Relaxed point defects in ZnP2Si7 (I-4m2)

Each is one defect in a periodic cell, named by the atoms that it adds and removes. Nearby atoms may have rearranged, and its site needn't be the most stable one. Unless it was free, the lattice is the bulk crystal's, which may come from another functional.

One Zn vacancy (P18Si63Zn8), relaxed in r2SCAN:
89
Lattice="11.4321 0 0 0 11.4321 0 -17.1482 -17.1482 13.573" pbc="T T T"
Zn -0.001 3.733 0.024
Zn 3.801 3.801 0
Zn 7.629 3.801 0
Zn 3.801 7.629 0
Zn 7.629 7.629 0
Zn -0.001 7.695 0.023
P -0.001 1.762 1.343
P -0.001 9.667 1.343
P 3.796 1.897 1.376
P 7.634 1.898 1.375
P -0.001 5.715 1.365
P 3.809 5.715 1.37
P 7.621 5.715 1.37
P 3.796 9.533 1.375
P 7.634 9.533 1.375
Si -1.865 -1.899 2.663
Si 1.863 -1.899 2.663
Si 5.715 -1.9 2.672
Si -1.865 1.897 2.664
Si 1.863 1.898 2.664
Si 5.715 1.898 2.671
Si -1.904 5.715 2.68
Si 1.902 5.715 2.68
Si 5.715 5.715 2.681
Si -1.904 -3.805 4.043
Si 1.902 -3.804 4.043
Si 5.715 -3.807 4.042
Si -1.909 -0.001 4.049
Si 1.907 -0.001 4.049
Si 5.715 -0.001 4.048
Si -1.904 3.802 4.044
Si 1.902 3.803 4.043
Si 5.715 3.804 4.042
Si -3.81 -3.811 5.411
Si -0.001 -3.811 5.414
Si 3.808 -3.811 5.411
Si -3.81 -0.001 5.415
Si -0.001 -0.001 5.412
Si 3.808 -0.001 5.415
Si -3.81 3.809 5.411
Si -0.001 3.809 5.414
Si 3.808 3.808 5.411
Si -7.62 -5.717 6.784
Si -3.814 -5.717 6.784
Si -0.001 -5.717 6.786
Si -7.622 -1.906 6.786
Si -3.812 -1.906 6.787
Si -0.001 -1.904 6.789
Si -7.622 1.904 6.786
Si -3.812 1.904 6.786
Si -0.001 1.902 6.789
Si -9.527 -9.526 8.162
Si -5.717 -9.526 8.157
Si -1.908 -9.527 8.162
Si -9.527 -5.717 8.159
Si -5.717 -5.717 8.161
Si -1.907 -5.717 8.159
Si -9.527 -1.908 8.162
Si -5.717 -1.908 8.157
Si -1.908 -1.908 8.162
Si -9.523 -11.433 9.531
Si -5.717 -11.433 9.525
Si -1.912 -11.433 9.531
Si -9.521 -7.62 9.53
Si -5.717 -7.625 9.524
Si -1.914 -7.62 9.529
Si -9.52 -3.814 9.53
Si -5.717 -3.81 9.524
Si -1.913 -3.814 9.529
Si -11.433 -11.433 10.892
Si -7.616 -11.433 10.901
Si -3.818 -11.433 10.901
Si -11.433 -7.62 10.893
Si -7.615 -7.581 10.91
Si -3.819 -7.581 10.909
Si -7.615 -3.853 10.91
Si -3.818 -3.853 10.909
Si -11.433 -3.814 10.893
P -15.251 -13.353 12.197
P -7.616 -13.353 12.198
P -11.433 -13.339 12.203
P -15.251 -9.514 12.198
P -11.433 -9.527 12.203
P -7.616 -9.514 12.197
P -15.387 -5.717 12.23
P -11.434 -5.717 12.208
P -7.481 -5.717 12.23
Zn -13.415 -5.717 13.549
Zn -9.453 -5.717 13.55
